Relaxed crystal structures

BaSc2(SeO3)4 (P-1), relaxed in r2SCAN:
{"group": "P-1", "cell": {"a": 5.376, "b": 7.084, "c": 7.972, "alpha": 85.7, "beta": 89.53, "gamma": 85.02}, "sites": [["Ba", "1a", 0, 0, 0], ["Sc", "1b", 0, 0, 0.5], ["Sc", "1e", 0.5, 0.5, 0], ["Se", "2i", 0.0063, 0.5479, 0.735], ["Se", "2i", 0.4766, 0.1993, 0.6865], ["O", "2i", 0.0225, 0.7122, 0.5718], ["O", "2i", 0.1601, 0.6426, 0.8938], ["O", "2i", 0.2453, 0.9353, 0.2997], ["O", "2i", 0.2749, 0.0292, 0.678], ["O", "2i", 0.2979, 0.4155, 0.2095], ["O", "2i", 0.436, 0.2415, 0.8948]]}
